Relaxed surfaces of CaZn2F6 (Pbcn)

Miller indices refer to the conventional cell with roughly a = 15.0 Å, b = 5.7 Å, c = 5.2 Å. A slab's termination, or an adsorbate's site, needn't be the most stable one. Unless it was free, the lattice is the bulk crystal's, which may come from another functional.

A (311) slab (16 Ca, 96 F and 32 Zn atoms), relaxed in r2SCAN:
144
Lattice="7.6601 0 0 3.4029 18.8178 0 0 0 27.136" pbc="T T F"
F 9.166 17.8 7.675
F 5.43 11.143 7.836
F 7.476 1.426 7.963
F 6.182 16.883 8.131
F 6.688 13.899 8.197
F 6.087 4.437 8.286
F 1.333 4.505 8.266
F 2.276 7.247 8.304
F 9.231 10.443 8.423
F 3.732 1.057 8.507
F 3.795 13.93 8.455
Zn 5.384 15.201 8.634
Zn 10.775 18.355 8.649
F 3.543 16.408 8.846
Ca 7.208 11.839 8.892
Zn 7.627 17.949 8.857
Ca 1.789 2.268 9.025
Ca 5.565 2.403 8.956
F 7.15 7.144 8.997
Zn 8.839 8.624 9.032
Ca 3.65 11.621 8.987
Zn 2.871 5.54 9.081
F 3.613 3.747 9.162
Zn 9.925 14.942 9.266
Zn 7.447 5.154 9.386
F 9.166 13.078 9.458
Zn 5.575 8.168 9.576
F 1.251 0.143 9.716
F 4.145 9.43 9.718
F 7.055 9.548 9.699
F 8.373 15.987 9.753
F 5.955 0.199 9.912
F 4.404 6.528 9.953
F 7.603 3.122 10.135
F 5.464 12.365 10.279
F 1.442 5.714 10.544
F 5.507 15.387 10.621
F 7.091 17.952 10.85
F 1.691 8.755 10.888
F 2.423 2.149 11.243
F 5.252 2.358 11.25
F 6.412 5.097 11.248
F 2.978 11.543 11.183
F 2.69 14.601 11.219
F 7.793 11.558 11.363
Zn 7.286 15.981 11.512
F 5.644 8.121 11.61
Zn 9.289 12.892 11.626
F 3.451 17.437 11.749
Ca 1.811 0.05 11.936
F 7.545 14.036 11.872
Zn 4.98 6.198 11.991
Ca 3.56 9.468 11.994
Zn 6.969 3.221 12.055
Zn 6.09 12.599 12.097
Zn 4.124 15.632 12.112
Ca 9.233 18.765 12.142
F 3.5 4.777 12.171
Ca 7.571 9.392 12.15
F 7.585 1.379 12.353
Zn 3.756 2.838 12.505
Zn 1.766 5.88 12.479
F 5.46 10.676 12.55
F 3.297 7.249 12.705
F 8.081 7.243 12.823
F 8.63 16.67 12.754
F 4.683 13.744 12.885
F 5.806 16.573 12.858
F 3.892 0.802 13.084
F 8.355 4.207 13.053
F 9.456 10.111 13.289
F 5.505 3.394 13.548
F 9.53 13.088 13.588
F 5.58 6.372 13.847
F 6.68 12.276 14.083
F 3.483 15.68 14.052
F 2.693 2.738 14.251
F 6.955 9.24 14.313
F 4.972 18.727 14.278
F 4.079 9.233 14.431
F 9.808 18.63 14.382
F 1.916 5.806 14.586
Zn 3.619 13.644 14.631
Zn 5.609 10.602 14.657
F 7.451 15.104 14.783
Zn 3.251 0.851 15.024
Zn 1.285 3.883 15.039
Ca 7.464 7.091 14.986
F 3.875 11.705 14.965
Ca 9.206 16.535 14.994
Ca 3.816 7.015 15.142
Zn 2.395 10.284 15.145
Zn 8.067 13.262 15.081
Ca 5.564 16.432 15.2
F 7.49 2.446 15.264
F 7.327 17.863 15.387
Zn 5.746 3.591 15.51
F 1.731 8.362 15.526
Zn 7.749 0.502 15.624
F 7.242 4.924 15.773
F 4.686 1.881 15.917
F 8.623 11.385 15.888
F 9.783 14.125 15.886
F 4.952 14.333 15.893
F 4.398 4.939 15.953
F 5.684 7.728 16.248
F 3.687 17.349 16.286
F 1.869 1.095 16.515
F 5.933 10.768 16.592
F 1.911 4.117 16.857
F 7.433 13.36 17.001
F 2.971 9.954 17.183
F 9.081 16.283 17.224
F 6.662 0.495 17.383
F 7.98 6.934 17.437
F 3.231 7.053 17.418
F 6.124 16.339 17.42
Zn 1.8 8.315 17.56
F 5.869 3.404 17.678
Zn 7.589 11.329 17.75
Zn 5.111 1.54 17.87
F 3.763 12.736 17.974
Ca 3.726 4.862 18.149
Zn 6.197 7.859 18.104
F 7.885 9.338 18.139
Zn 4.504 10.942 18.055
Ca 5.586 14.214 18.111
Ca 7.827 4.643 18.244
Ca 9.47 14.079 18.18
F 3.832 0.074 18.29
Zn 3.152 17.351 18.279
Zn 1.991 1.281 18.502
Zn 7.663 16.945 18.487
F 3.643 15.426 18.629
F 3.581 2.552 18.681
F 5.805 6.039 18.713
F 5.099 9.236 18.832
F 8.948 12.045 18.85
F 0.687 2.583 18.939
F 6.042 11.977 18.87
F 4.596 18.417 19.005
F 7.56 15.057 19.173
F 1.946 5.34 19.3
F 9.273 17.5 19.461

A (311) slab (16 Ca, 96 F and 32 Zn atoms), relaxed in r2SCAN:
144
Lattice="7.6601 0 0 3.4029 18.8178 0 0 0 27.7121" pbc="T T F"
F 4.826 16.19 7.902
F 1.703 1.369 7.968
F 9.78 16.082 8.111
F 3.47 3.779 8.244
F 6.389 0.415 8.423
F 5 6.919 8.503
F 2.096 6.82 8.565
F 5.944 9.698 8.558
F 5.412 12.919 8.571
F 7.377 3.422 8.799
Ca 3.529 14.574 8.81
Zn 3.343 1.882 8.934
Zn 8.89 17.596 8.876
F 7.383 16.226 8.985
F 7.106 18.731 9.008
Zn 7.836 1.48 9.158
Ca 1.562 4.767 9.22
Zn 4.819 11.119 9.17
F 2.987 12.064 9.205
Zn 5.693 17.247 9.244
Ca 5.453 4.623 9.301
Zn 6.539 7.953 9.309
F 3.21 9.546 9.35
F 7.265 6.146 9.402
Ca 7.192 14.102 9.562
Zn 3.469 7.538 9.651
Zn 9.296 10.622 9.761
F 7.88 11.923 9.934
F 4.895 2.488 9.996
F 4.263 18.32 10.027
F 5.184 15.159 10.113
F 1.949 2.559 10.205
F 8.089 8.979 10.156
F 3.625 5.505 10.382
F 9.359 14.531 10.378
F 5.155 8.096 10.79
F 9.149 17.705 10.858
F 5.266 11.363 11.046
F 7.338 1.503 11.155
F 6.084 4.498 11.525
F 1.254 4.743 11.486
F 2.451 7.492 11.503
F 6.256 17.012 11.464
F 6.787 13.943 11.728
F 9.392 10.564 11.764
Zn 10.926 18.325 11.802
F 3.71 0.968 12.041
F 3.829 13.87 11.967
Zn 5.293 15.305 12.068
Ca 5.466 2.394 12.239
Zn 8.658 8.594 12.17
F 3.483 16.384 12.187
Zn 3.012 5.572 12.29
Ca 7.232 11.806 12.281
Zn 9.753 14.887 12.313
Zn 7.735 17.94 12.33
Ca 1.831 2.287 12.431
F 7.221 7.134 12.405
F 3.586 3.722 12.608
Ca 3.608 11.746 12.55
Zn 5.47 8.174 12.729
Zn 7.416 5.187 12.782
F 6.976 9.618 12.881
F 9.12 12.992 12.885
F 4.153 9.596 13.044
F 6.031 0.061 13.121
F 1.201 0.206 13.058
F 8.328 16.009 13.098
F 4.443 6.518 13.264
F 7.585 3.198 13.396
F 1.547 5.742 13.736
F 5.518 12.287 13.685
F 9.233 8.866 14.027
F 5.543 15.411 13.976
F 7.165 17.955 14.316
F 2.648 14.635 14.448
F 5.317 2.275 14.591
F 6.422 5.144 14.614
F 2.487 2.129 14.655
F 2.937 11.557 14.669
F 5.631 8.162 14.828
F 7.775 11.535 14.831
Zn 7.334 15.966 14.93
Zn 9.28 12.979 14.983
F 3.505 17.431 15.104
Ca 3.483 9.407 15.162
Ca 1.857 0.049 15.281
F 7.529 14.019 15.307
Zn 7.015 3.213 15.382
Zn 4.997 6.266 15.399
Ca 7.518 9.347 15.431
Zn 4.079 15.581 15.422
F 3.608 4.769 15.525
Zn 6.093 12.559 15.542
Ca 9.284 18.759 15.473
Zn 1.797 5.848 15.644
F 7.638 1.367 15.671
F 3.262 7.283 15.745
Zn 3.825 2.828 15.91
F 5.359 10.59 15.948
F 7.964 7.21 15.984
F 0.834 4.141 16.248
F 4.639 13.661 16.209
F 5.836 16.41 16.226
F 8.667 16.655 16.187
F 4.01 0.832 16.557
F 1.824 9.79 16.666
F 5.602 3.448 16.854
F 9.596 13.057 16.922
F 5.392 6.622 17.334
F 3.466 15.648 17.331
F 5.141 18.595 17.507
F 1.906 5.994 17.599
F 6.662 12.174 17.556
F 2.827 2.833 17.685
F 9.855 18.666 17.716
F 6.871 9.231 17.778
Zn 5.454 10.531 17.951
Ca 7.559 7.051 18.15
Zn 3.621 13.615 18.061
F 7.486 15.007 18.31
F 3.881 11.608 18.362
Zn 8.212 13.201 18.403
Ca 9.298 16.53 18.411
Zn 1.397 3.906 18.468
F 4.103 9.089 18.508
Zn 2.271 10.034 18.542
Ca 5.529 16.386 18.492
Zn 3.512 0.855 18.555
F 7.645 2.423 18.704
F 7.367 4.927 18.727
Zn 0.345 0.453 18.778
Zn 5.861 3.558 18.836
Ca 3.562 6.579 18.902
F 7.373 17.731 18.913
F 1.678 8.234 19.141
F 4.995 14.333 19.147
F 8.807 11.455 19.154
F 9.751 14.235 19.209
F 4.959 1.921 19.29
F 3.621 17.374 19.468
F 4.971 5.071 19.601
F 1.985 0.966 19.744
F 2.264 4.963 19.81

A (010) slab (8 Ca, 48 F and 16 Zn atoms), relaxed in r2SCAN:
72
Lattice="5.3149 0 0 0 14.9087 0 0 0 25.3816" pbc="T T F"
F 5.229 1.417 7.574
F 2.743 13.492 7.574
F 0.125 5.974 7.667
F 2.532 8.935 7.667
F 2.35 3.56 7.838
F 0.307 11.349 7.838
Zn 3.876 2.491 8.296
Zn 4.097 12.418 8.296
Ca 3.986 7.454 8.522
Ca 1.329 0 8.687
Zn 1.122 4.788 8.8
Zn 1.535 10.12 8.8
F 3.046 1.184 9.443
F 4.746 3.847 9.375
F 3.226 11.062 9.375
F 4.927 13.725 9.443
F 2.488 6.089 9.473
F 0.17 8.82 9.473
F 5.098 6.227 10.305
F 2.875 8.682 10.305
F 0.384 1.272 10.403
F 2.273 13.637 10.403
F 1.957 3.866 10.568
F 0.7 11.042 10.568
Zn 3.689 4.938 10.877
Zn 4.284 9.971 10.877
Ca 3.986 0 11.224
Ca 1.329 7.454 11.446
Zn 0.987 2.583 11.726
Zn 1.67 12.326 11.726
F 4.532 3.581 12.051
F 3.441 11.328 12.051
F 3.025 6.183 12.225
F 4.947 8.726 12.225
F 2.481 1.326 12.345
F 0.177 13.583 12.345
F 5.138 1.326 13.037
F 2.834 13.583 13.037
F 0.368 6.183 13.157
F 2.29 8.726 13.157
F 1.874 3.581 13.331
F 0.783 11.328 13.331
Zn 3.645 2.583 13.656
Zn 4.328 12.326 13.656
Ca 3.986 7.454 13.936
Ca 1.329 0 14.157
Zn 1.031 4.938 14.504
Zn 1.626 9.971 14.504
F 4.615 3.866 14.814
F 3.358 11.042 14.814
F 3.041 1.272 14.979
F 4.931 13.637 14.979
F 2.44 6.227 15.077
F 0.217 8.682 15.077
F 0.388 1.184 15.939
F 5.145 6.089 15.909
F 2.827 8.82 15.909
F 2.269 13.725 15.939
F 2.089 3.847 16.006
F 0.568 11.062 16.006
Zn 3.78 4.788 16.582
Zn 4.193 10.12 16.582
Ca 3.986 0 16.695
Ca 1.329 7.454 16.859
Zn 1.218 2.491 17.086
Zn 1.439 12.418 17.086
F 5.008 3.56 17.543
F 2.965 11.349 17.543
F 2.783 5.974 17.714
F 5.19 8.935 17.714
F 2.572 1.417 17.808
F 0.086 13.492 17.808

A (111) slab (12 Ca, 72 F and 24 Zn atoms), relaxed in r2SCAN:
108
Lattice="7.6601 0 0 3.6877 15.3921 0 0 0 27.7944" pbc="T T F"
F 2.351 5.058 7.646
F 4.279 7.678 8.144
F 7.275 7.576 8.187
F 7.061 5.097 8.326
Zn 8.755 6.246 8.387
Zn 5.622 6.451 8.5
F 6.117 2.429 8.683
F 1.379 2.619 8.775
Zn 2.963 3.836 9.059
F 9.486 7.673 9.399
Zn 7.419 3.514 9.52
F 4.432 5.091 9.503
F 11.242 15.084 9.594
F 3.68 2.24 9.827
Ca 5.609 0.916 10.17
F 1.435 4.854 10.152
Ca 3.742 8.587 10.165
F 5.587 9.852 10.151
F 9.523 12.774 10.22
F 7.47 14.957 10.226
Ca 1.853 0.84 10.276
Ca 7.599 8.718 10.319
F 5.745 7.169 10.399
F 9.56 9.8 10.908
F 7.636 2.061 10.985
F 6.557 12.212 11.043
Zn 3.474 13.61 10.95
F 6.451 4.3 11.188
Zn 8.032 13.375 11.34
Zn 5.017 5.602 11.504
F 3.339 6.88 11.692
F 4.995 14.576 11.718
F 8.156 7 11.752
F 3.84 11.897 11.884
F 9.701 14.704 11.867
Zn 1.789 5.568 12.03
Zn 5.629 10.808 12.004
F 3.483 4.381 12.115
F 2.467 1.653 12.341
F 5.274 1.807 12.303
F 4.116 9.414 12.423
F 7.039 9.447 12.365
Zn 10.064 10.637 12.62
Zn 6.979 2.945 12.725
F 8.662 11.975 12.908
F 5.635 6.579 13.067
F 8.392 4.251 13.151
F 7.441 14.214 13.165
Zn 3.776 2.782 13.3
F 7.621 1.379 13.692
Ca 7.496 7.716 13.814
F 9.44 9.061 13.802
Ca 5.532 15.39 13.778
F 5.524 3.739 13.937
F 5.824 11.653 13.858
Ca 5.816 0.002 14.016
F 1.908 6.332 13.993
Ca 3.852 7.676 13.98
F 3.727 14.013 14.103
Zn 7.572 12.61 14.495
F 3.906 1.178 14.63
F 2.956 11.141 14.644
F 5.713 8.813 14.728
F 2.686 3.417 14.887
Zn 4.369 12.447 15.069
Zn 1.283 4.755 15.175
F 4.309 5.946 15.429
F 7.232 5.978 15.371
F 6.074 13.586 15.491
F 8.88 13.739 15.453
F 7.864 11.012 15.68
Zn 5.718 4.584 15.791
Zn 9.559 9.824 15.765
F 1.647 0.688 15.928
F 7.508 3.495 15.911
F 3.192 8.392 16.043
F 6.353 0.816 16.077
F 8.008 8.512 16.103
Zn 6.331 9.79 16.291
Zn 3.316 2.017 16.454
F 4.897 11.092 16.606
Zn 7.874 1.782 16.844
F 4.791 3.18 16.752
F 3.711 13.331 16.809
F 1.788 5.592 16.886
F 5.603 8.223 17.396
Ca 3.749 6.674 17.475
Ca 9.494 14.552 17.519
F 3.878 0.435 17.569
F 1.824 2.618 17.575
F 5.761 5.54 17.643
Ca 7.606 6.805 17.629
F 9.912 10.538 17.643
Ca 5.739 14.476 17.625
F 7.668 13.152 17.967
F 0.105 0.309 18.2
F 6.916 10.301 18.292
Zn 3.929 11.878 18.275
F 1.862 7.719 18.396
Zn 8.385 11.556 18.735
F 9.969 12.773 19.019
F 5.231 12.963 19.112
Zn 5.726 8.941 19.294
Zn 2.593 9.146 19.408
F 4.287 10.295 19.469
F 4.072 7.816 19.608
F 7.069 7.714 19.651
F 8.997 10.334 20.148

A (110) slab (8 Ca, 48 F and 16 Zn atoms), relaxed in r2SCAN:
72
Lattice="5.3149 0 0 0 15.8964 0 0 0 25.6465" pbc="T T F"
F 2.323 6.354 7.548
F 0.334 14.303 7.548
F 4.102 1.436 8.06
F 3.87 9.384 8.06
F 4.902 4.043 8.299
Zn 3.399 7.634 8.317
F 3.07 11.991 8.299
Zn 4.573 15.582 8.317
Ca 1.13 5.303 9.105
Ca 1.527 13.251 9.105
Zn 3.681 2.971 9.262
F 4.859 6.888 9.348
Zn 4.291 10.919 9.262
F 3.113 14.836 9.348
F 1.852 2.295 9.533
F 0.806 10.243 9.533
F 2.302 7.501 10.069
F 0.355 15.449 10.069
F 3.026 4.706 10.165
F 4.947 12.655 10.165
Zn 1.047 1.229 10.94
F 4.522 2.135 10.876
Zn 1.61 9.178 10.94
F 3.45 10.083 10.876
F 0.386 5.02 11.23
F 2.272 12.969 11.23
Ca 3.934 6.411 11.442
Ca 4.038 14.359 11.442
F 2.489 0.153 11.914
F 0.168 8.101 11.914
F 1.829 2.614 12.285
F 0.828 10.562 12.285
F 5.158 0.38 12.594
F 2.814 8.328 12.594
Zn 3.647 1.752 12.707
Zn 4.325 9.7 12.707
Zn 0.99 4.282 12.94
Zn 1.667 12.23 12.94
F 2.501 5.654 13.053
F 0.156 13.602 13.053
F 4.487 3.421 13.361
F 3.485 11.369 13.361
F 5.146 5.881 13.733
F 2.826 13.83 13.733
Ca 1.38 7.572 14.204
Ca 1.277 15.52 14.204
F 3.043 1.014 14.417
F 4.929 8.962 14.417
Zn 3.705 4.805 14.706
Zn 4.267 12.753 14.706
F 1.865 3.899 14.77
F 0.793 11.847 14.77
F 0.368 1.328 15.481
F 2.289 9.276 15.481
F 3.012 6.481 15.578
F 4.96 14.43 15.578
F 4.509 3.739 16.113
F 3.463 11.687 16.113
F 0.456 7.094 16.298
F 2.202 15.042 16.298
Zn 1.024 3.063 16.384
Zn 1.633 11.011 16.384
Ca 3.788 0.731 16.542
Ca 4.184 8.679 16.542
F 2.245 1.991 17.347
Zn 1.916 6.348 17.33
F 0.413 9.94 17.347
Zn 0.742 14.297 17.33
F 1.444 4.598 17.586
F 1.213 12.546 17.586
F 2.992 7.628 18.099
F 4.98 15.576 18.099
